Relaxed structures: SiBr3

Hydrostatic pressure was applied to SiBr3. The atoms and the lattice relaxed at each pressure.

SiBr3 (R-3), relaxed in HSE06+D3 (VASP):
{"group": "R-3", "cell": {"a": 6.793, "c": 22.037}, "sites": [["Br", "18f", 0.006, 0.6968, 0.0852], ["Si", "6c", 0, 0, 0.053]]}

SiBr3 (R-3), relaxed in rVV10 (our DFT code):
{"group": "R-3", "cell": {"a": 6.541, "c": 21.141}, "sites": [["Br", "18f", 0.0051, 0.6778, 0.0886], ["Si", "6c", 0, 0, 0.0554]]}

SiBr3 (R-3), at 1 GPa, relaxed in HSE06+D3 (VASP):
{"group": "R-3", "cell": {"a": 6.498, "c": 21.077}, "sites": [["Br", "18f", 0.0047, 0.3226, 0.0877], ["Si", "6c", 0, 0, 0.055]]}

SiBr3 (R-3), at 1 GPa, relaxed in rVV10 (our DFT code):
{"group": "R-3", "cell": {"a": 6.398, "c": 20.589}, "sites": [["Br", "18f", 0.0009, 0.6638, 0.2439], ["Si", "6c", 0, 0, 0.0564]]}

SiBr3 (R-3), at 1 GPa, relaxed in r2SCAN+D3(BJ) (our DFT code):
{"group": "R-3", "cell": {"a": 6.418, "c": 20.635}, "sites": [["Br", "18f", 0.0039, 0.676, 0.0887], ["Si", "6c", 0, 0, 0.0559]]}

SiBr3 (R-3), at 2 GPa, relaxed in HSE06+D3 (VASP):
{"group": "R-3", "cell": {"a": 6.354, "c": 20.551}, "sites": [["Br", "18f", 0.0037, 0.6628, 0.7554], ["Si", "6c", 0, 0, 0.056]]}

SiBr3 (R-3), at 2 GPa, relaxed in rVV10 (our DFT code):
{"group": "R-3", "cell": {"a": 6.306, "c": 20.192}, "sites": [["Br", "18f", 0.0026, 0.6721, 0.4231], ["Si", "6c", 0, 0, 0.0572]]}

SiBr3 (R-3), at 2 GPa, relaxed in r2SCAN+D3(BJ) (our DFT code):
{"group": "R-3", "cell": {"a": 6.309, "c": 20.204}, "sites": [["Br", "18f", 0, 0.6636, 0.2441], ["Si", "6c", 0, 0, 0.0568]]}

SiBr3 (R-3), at 3 GPa, relaxed in HSE06+D3 (VASP):
{"group": "R-3", "cell": {"a": 6.256, "c": 20.158}, "sites": [["Br", "18f", 0.0012, 0.6647, 0.244], ["Si", "6c", 0, 0, 0.0568]]}

SiBr3 (R-3), at 3 GPa, relaxed in rVV10 (our DFT code):
{"group": "R-3", "cell": {"a": 6.237, "c": 19.871}, "sites": [["Br", "18f", 0.0022, 0.6598, 0.09], ["Si", "6c", 0, 0, 0.0577]]}

SiBr3 (R-3), at 3 GPa, relaxed in r2SCAN+D3(BJ) (our DFT code):
{"group": "R-3", "cell": {"a": 6.23, "c": 19.864}, "sites": [["Br", "18f", 0.0017, 0.6708, 0.4229], ["Si", "6c", 0, 0, 0.0574]]}

SiBr3 (R-3), at 4 GPa, relaxed in HSE06+D3 (VASP):
{"group": "R-3", "cell": {"a": 6.182, "c": 19.839}, "sites": [["Br", "18f", 0.0024, 0.3307, 0.423], ["Si", "6c", 0, 0, 0.0574]]}

SiBr3 (R-3), at 4 GPa, relaxed in rVV10 (our DFT code):
{"group": "R-3", "cell": {"a": 6.181, "c": 19.596}, "sites": [["Br", "18f", 0.0017, 0.3454, 0.09], ["Si", "6c", 0, 0, 0.0582]]}

SiBr3 (R-3), at 4 GPa, relaxed in r2SCAN+D3(BJ) (our DFT code):
{"group": "R-3", "cell": {"a": 6.168, "c": 19.583}, "sites": [["Br", "18f", 0.0019, 0.3407, 0.0898], ["Si", "6c", 0, 0, 0.0579]]}

SiBr3 (R-3), at 4 GPa, relaxed in PBEsol+D3 (SIESTA):
{"group": "R-3", "cell": {"a": 6.131, "c": 19.2}, "sites": [["Br", "18f", 0.0006, 0.6525, 0.0897], ["Si", "6c", 0, 0, 0.0591]]}
